Relaxed structures: Fm-3m La(111) on Pnma Nb2C(201)

8 cells of La(111) on 2 of Nb2C(201), with [1-21] along [010]; the film is strained by −0.5% and −4.0% in the plane and +3.0% along its normal. The learned potential PET-MAD placed the film on the substrate, for up to three pairs of terminations. DFT then relaxed up to 6 Å on each side of the interface, with the rest of the substrate held and the rest of the film rigid, and the same atoms of each slab alone.

The interface (C32La32Nb64), relaxed in r2SCAN+rVV10:
128
Lattice="6.1757 0 0 0 14.7813 0 0 0 38.4" pbc="T T F"
Nb 0.767 10.342 7.076
Nb 3.855 10.342 7.076
Nb 0.771 3.151 7.156
Nb 3.859 3.151 7.156
C 2.312 8.837 7.262
C 5.4 8.837 7.262
C 0.772 5.179 7.437
C 3.86 5.179 7.437
Nb 0.768 0.261 7.613
Nb 3.856 0.261 7.613
Nb 0.771 7.385 7.645
Nb 3.859 7.385 7.645
Nb 2.314 12.542 8.666
Nb 5.402 12.542 8.666
Nb 2.317 5.068 8.855
Nb 5.405 5.068 8.855
C 2.312 14.766 9.049
C 5.4 14.766 9.049
C 0.769 11.017 9.071
C 3.857 11.017 9.071
Nb 2.314 2.158 9.446
Nb 5.402 2.158 9.446
Nb 2.314 9.536 9.444
Nb 5.402 9.536 9.444
Nb 0.769 14.515 10.549
Nb 3.857 14.515 10.549
Nb 0.772 7.122 10.609
Nb 3.86 7.122 10.609
C 0.771 1.919 10.978
C 3.858 1.919 10.978
C 2.314 5.645 11.003
C 5.402 5.645 11.003
Nb 0.773 11.615 11.208
Nb 3.861 11.615 11.208
Nb 0.77 4.136 11.34
Nb 3.858 4.136 11.34
Nb 2.316 9.205 12.37
Nb 5.404 9.205 12.37
Nb 2.316 1.708 12.488
Nb 5.404 1.708 12.488
C 0.772 7.711 12.729
C 3.86 7.711 12.729
C 2.316 11.418 12.74
C 5.404 11.418 12.74
Nb 2.316 6.22 13.098
Nb 5.404 6.22 13.098
Nb 2.316 13.587 13.123
Nb 5.404 13.587 13.123
Nb 0.772 3.783 14.286
Nb 3.86 3.783 14.286
Nb 0.772 11.197 14.26
Nb 3.86 11.197 14.26
C 0.772 13.366 14.643
C 3.86 13.366 14.643
C 2.316 2.292 14.654
C 5.404 2.292 14.654
Nb 0.772 8.295 14.895
Nb 3.86 8.295 14.895
Nb 0.772 0.798 15.013
Nb 3.86 0.798 15.013
Nb 2.315 5.859 16.075
Nb 5.402 5.859 16.075
Nb 5.404 13.149 16.169
Nb 2.313 13.15 16.169
C 0.77 4.366 16.415
C 3.859 4.365 16.422
C 2.315 8.086 16.406
C 5.404 8.087 16.405
Nb 2.315 2.878 16.778
Nb 5.403 2.878 16.779
Nb 2.31 10.267 16.817
Nb 5.409 10.266 16.818
Nb 0.77 0.45 17.936
Nb 3.857 0.444 17.941
Nb 0.773 7.878 17.915
Nb 3.86 7.854 17.908
C 3.858 10.019 18.335
C 2.307 13.731 18.31
C 5.404 13.73 18.307
C 0.77 10.036 18.363
Nb 0.775 4.925 18.616
Nb 3.856 4.908 18.615
Nb 3.853 12.22 18.68
Nb 0.767 12.218 18.773
Nb 2.301 2.545 19.752
Nb 5.409 2.546 19.755
Nb 2.333 9.75 19.826
Nb 5.382 9.757 19.826
C 0.769 1.069 20.072
C 3.857 1.092 20.121
C 2.312 4.781 20.094
C 5.401 4.785 20.081
Nb 2.312 6.926 20.28
Nb 5.411 6.94 20.254
Nb 2.315 14.367 20.357
Nb 5.398 14.364 20.355
La 3.853 4.311 22.101
La 3.811 11.609 22.096
La 0.744 5.009 22.159
La 0.729 12.587 22.459
La 0.786 1.677 22.681
La 3.849 8.032 22.725
La 0.794 9.034 22.68
La 3.856 0.69 22.859
La 2.453 13.146 25.648
La 2.464 5.762 25.736
La 5.538 7.329 25.724
La 5.492 11.044 25.678
La 5.501 3.677 25.844
La 2.476 9.5 25.796
La 5.592 14.66 25.769
La 2.423 2.052 25.861
La 1.593 0.067 28.751
La 4.681 1.915 28.751
La 1.593 3.763 28.751
La 4.681 5.61 28.751
La 1.593 7.458 28.751
La 4.681 9.306 28.751
La 1.593 11.153 28.751
La 4.681 13.001 28.751
La 3.625 0.062 31.62
La 0.537 1.91 31.62
La 3.625 3.757 31.62
La 0.537 5.605 31.62
La 3.625 7.453 31.62
La 0.537 9.3 31.62
La 3.625 11.148 31.62
La 0.537 12.996 31.62

The strained slab of Fm-3m La(111) alone (La32), relaxed in r2SCAN+rVV10:
32
Lattice="6.1757 0 0 0 14.7813 0 0 0 22.4" pbc="T T F"
La 4.463 0.223 6.87
La 1.507 2.086 6.857
La 4.531 3.879 6.884
La 1.438 5.762 6.869
La 4.604 7.614 6.885
La 1.434 9.429 6.863
La 4.558 11.33 6.889
La 1.508 13.095 6.86
La 0.378 0.183 9.674
La 3.469 5.732 9.73
La 3.454 9.461 9.74
La 3.511 2.042 9.845
La 0.384 3.901 9.756
La 0.422 7.583 9.813
La 0.401 11.253 9.766
La 3.482 13.175 9.81
La 2.565 0.21 12.822
La 5.653 2.058 12.822
La 2.565 3.906 12.822
La 5.653 5.753 12.822
La 2.565 7.601 12.822
La 5.653 9.449 12.822
La 2.565 11.296 12.822
La 5.653 13.144 12.822
La 4.597 0.205 15.691
La 1.509 2.053 15.691
La 4.597 3.9 15.691
La 1.509 5.748 15.691
La 4.597 7.596 15.691
La 1.509 9.444 15.691
La 4.597 11.291 15.691
La 1.509 13.139 15.691

The interface (C32La32Nb64), relaxed in r2SCAN+rVV10:
128
Lattice="6.1757 0 0 0 14.7813 0 0 0 38.4" pbc="T T F"
Nb 2.318 1.125 7.105
Nb 5.406 1.125 7.105
Nb 2.324 8.263 7.183
Nb 5.411 8.263 7.183
C 0.774 14.369 7.186
C 3.862 14.369 7.186
C 2.31 3.259 7.403
C 5.398 3.259 7.403
Nb 2.315 5.391 7.693
Nb 5.403 5.391 7.693
Nb 2.318 12.983 7.66
Nb 5.406 12.983 7.66
Nb 0.771 10.494 8.743
Nb 3.859 10.494 8.743
Nb 0.769 3.071 8.821
Nb 3.857 3.071 8.821
C 0.771 5.253 9.124
C 3.859 5.253 9.124
C 2.315 9.012 9.164
C 5.403 9.012 9.164
Nb 0.773 0.202 9.435
Nb 3.861 0.202 9.435
Nb 0.773 7.47 9.45
Nb 3.861 7.47 9.45
Nb 2.316 12.563 10.521
Nb 5.404 12.563 10.521
Nb 2.316 5.086 10.665
Nb 5.404 5.086 10.665
C 0.771 11.045 10.858
C 3.859 11.045 10.858
C 2.315 14.761 10.946
C 5.403 14.761 10.946
Nb 2.317 9.563 11.238
Nb 5.405 9.563 11.238
Nb 2.316 2.16 11.302
Nb 5.404 2.16 11.302
Nb 0.772 14.531 12.425
Nb 3.86 14.531 12.425
Nb 0.772 7.117 12.45
Nb 3.86 7.117 12.45
C 0.772 1.919 12.808
C 3.86 1.919 12.808
C 2.316 5.626 12.819
C 5.404 5.626 12.819
Nb 0.772 11.629 13.06
Nb 3.86 11.629 13.06
Nb 0.772 4.132 13.177
Nb 3.86 4.132 13.177
Nb 2.316 9.205 14.213
Nb 5.404 9.205 14.213
Nb 2.316 1.708 14.33
Nb 5.404 1.708 14.33
C 0.772 7.711 14.572
C 3.86 7.711 14.572
C 2.316 11.418 14.582
C 5.404 11.418 14.582
Nb 2.316 6.22 14.94
Nb 5.404 6.22 14.94
Nb 2.316 13.587 14.966
Nb 5.404 13.587 14.966
Nb 0.782 3.784 16.135
Nb 3.871 3.785 16.133
Nb 0.771 11.185 16.098
Nb 3.859 11.186 16.098
C 2.325 2.295 16.516
C 5.412 2.298 16.508
C 0.77 13.362 16.466
C 3.86 13.363 16.466
Nb 3.847 8.28 16.748
Nb 0.766 8.279 16.751
Nb 0.777 0.794 16.869
Nb 3.869 0.793 16.869
Nb 2.325 5.867 17.942
Nb 5.409 5.867 17.885
Nb 2.315 13.147 17.963
Nb 5.403 13.159 17.974
C 0.798 4.369 18.249
C 3.865 4.361 18.252
C 2.301 8.082 18.299
C 5.388 8.086 18.279
Nb 2.338 2.876 18.616
Nb 5.424 2.882 18.641
Nb 2.3 10.236 18.655
Nb 5.392 10.26 18.66
Nb 0.756 0.431 19.733
Nb 3.85 0.434 19.743
Nb 0.74 7.898 19.788
Nb 3.854 7.927 19.778
C 0.759 10.052 20.145
C 3.844 10.062 20.148
C 5.389 13.787 20.129
C 2.301 13.815 20.154
Nb 4.066 4.987 20.349
Nb 3.836 12.262 20.342
Nb 0.702 4.899 20.37
Nb 0.756 12.248 20.357
La 2.123 2.16 22.083
La 5.214 3.155 22.241
La 2.292 9.584 22.179
La 5.369 10.331 22.279
La 2.301 6.101 22.573
La 5.406 14.386 22.65
La 5.44 7.02 22.741
La 2.291 13.379 22.809
La 0.853 3.768 25.511
La 0.784 0.081 25.735
La 3.854 1.667 25.661
La 3.901 5.283 25.651
La 0.87 7.428 25.806
La 3.87 9.005 25.771
La 0.843 11.146 25.758
La 3.916 12.659 25.762
La 6.128 1.73 28.716
La 3.04 3.577 28.716
La 6.128 5.425 28.716
La 3.04 7.273 28.716
La 6.128 9.12 28.716
La 3.04 10.968 28.716
La 6.128 12.816 28.716
La 3.04 14.663 28.716
La 1.984 1.724 31.585
La 5.072 3.572 31.585
La 1.984 5.42 31.585
La 5.072 7.267 31.585
La 1.984 9.115 31.585
La 5.072 10.963 31.585
La 1.984 12.81 31.585
La 5.072 14.658 31.585

The interface (C32La32Nb64), relaxed in r2SCAN+rVV10:
128
Lattice="6.1757 0 0 0 14.7813 0 0 0 40.32" pbc="T T F"
Nb 0.78 3.397 7.46
Nb 3.868 3.397 7.46
Nb 2.32 1.047 8.58
Nb 5.407 1.047 8.58
C 0.774 14.281 8.766
C 3.862 14.281 8.766
C 2.323 3.234 8.892
C 5.41 3.234 8.892
Nb 2.321 5.355 9.224
Nb 5.409 5.355 9.224
Nb 2.318 12.942 9.249
Nb 5.406 12.942 9.249
Nb 0.779 3.066 10.377
Nb 3.867 3.066 10.377
Nb 0.773 10.455 10.408
Nb 3.861 10.455 10.408
C 2.319 8.971 10.609
C 5.407 8.971 10.609
C 0.776 5.262 10.695
C 3.864 5.262 10.695
Nb 0.772 0.186 10.999
Nb 3.86 0.186 10.999
Nb 0.777 7.527 10.97
Nb 3.865 7.527 10.97
Nb 2.317 12.556 12.109
Nb 5.405 12.556 12.109
Nb 2.32 5.093 12.217
Nb 5.408 5.093 12.217
C 0.773 11.032 12.471
C 3.861 11.032 12.471
C 2.315 14.76 12.504
C 5.403 14.76 12.504
Nb 2.32 9.545 12.848
Nb 5.408 9.545 12.848
Nb 2.315 2.154 12.871
Nb 5.403 2.154 12.871
Nb 0.772 7.117 14.012
Nb 3.86 7.117 14.012
Nb 0.772 14.531 13.986
Nb 3.86 14.531 13.986
C 0.772 1.919 14.369
C 3.86 1.919 14.369
C 2.316 5.626 14.38
C 5.404 5.626 14.38
Nb 0.772 11.629 14.621
Nb 3.86 11.629 14.621
Nb 0.772 4.132 14.739
Nb 3.86 4.132 14.739
Nb 2.316 9.205 15.774
Nb 5.404 9.205 15.774
Nb 2.316 1.708 15.891
Nb 5.404 1.708 15.891
C 0.772 7.711 16.133
C 3.86 7.711 16.133
C 2.316 11.418 16.143
C 5.404 11.418 16.143
Nb 2.316 6.22 16.501
Nb 5.404 6.22 16.501
Nb 2.316 13.587 16.527
Nb 5.404 13.587 16.527
Nb 0.748 3.798 17.69
Nb 3.832 3.803 17.683
Nb 0.773 11.188 17.651
Nb 3.862 11.188 17.653
C 5.385 2.306 18.047
C 0.774 13.358 18.029
C 3.865 13.359 18.03
C 2.296 2.306 18.054
Nb 0.777 8.268 18.319
Nb 3.872 8.266 18.317
Nb 0.761 0.787 18.42
Nb 3.843 0.787 18.41
Nb 2.283 5.845 19.549
Nb 2.324 13.156 19.536
Nb 5.413 13.164 19.537
Nb 5.377 5.843 19.567
C 3.825 4.361 19.85
C 2.329 8.102 19.837
C 0.737 4.359 19.876
C 5.418 8.091 19.86
Nb 2.286 2.873 20.144
Nb 5.358 2.864 20.116
Nb 2.336 10.279 20.179
Nb 5.43 10.28 20.178
Nb 0.824 0.478 21.278
Nb 3.897 0.466 21.267
Nb 3.857 7.985 21.348
Nb 0.807 7.922 21.356
C 0.813 10.083 21.696
C 3.884 10.117 21.702
C 2.359 13.832 21.713
C 5.449 13.844 21.727
Nb 0.785 12.302 21.967
Nb 3.929 12.306 21.971
La 3.634 4.955 22.467
La 0.465 4.219 22.6
Nb 5.452 9.809 23.2
Nb 2.354 10.05 23.261
La 2.845 2.173 23.738
La 5.678 0.316 24.114
La 5.344 6.965 24.093
La 2.225 7.432 24.439
La 2.432 13.408 24.4
La 5.521 11.918 24.906
La 0.737 3.441 26.606
La 3.925 4.855 26.806
La 3.991 8.912 26.886
La 3.737 1.354 27.037
La 0.941 10.242 26.957
La 0.704 6.789 27.382
La 0.752 14.328 27.4
La 3.705 12.437 27.5
La 5.99 1.373 30.176
La 2.903 3.22 30.176
La 5.99 5.068 30.176
La 2.903 6.915 30.176
La 5.99 8.763 30.176
La 2.903 10.611 30.176
La 5.99 12.458 30.176
La 2.903 14.306 30.176
La 1.847 1.367 33.045
La 4.934 3.215 33.045
La 1.847 5.063 33.045
La 4.934 6.91 33.045
La 1.847 8.758 33.045
La 4.934 10.606 33.045
La 1.847 12.453 33.045
La 4.934 14.301 33.045
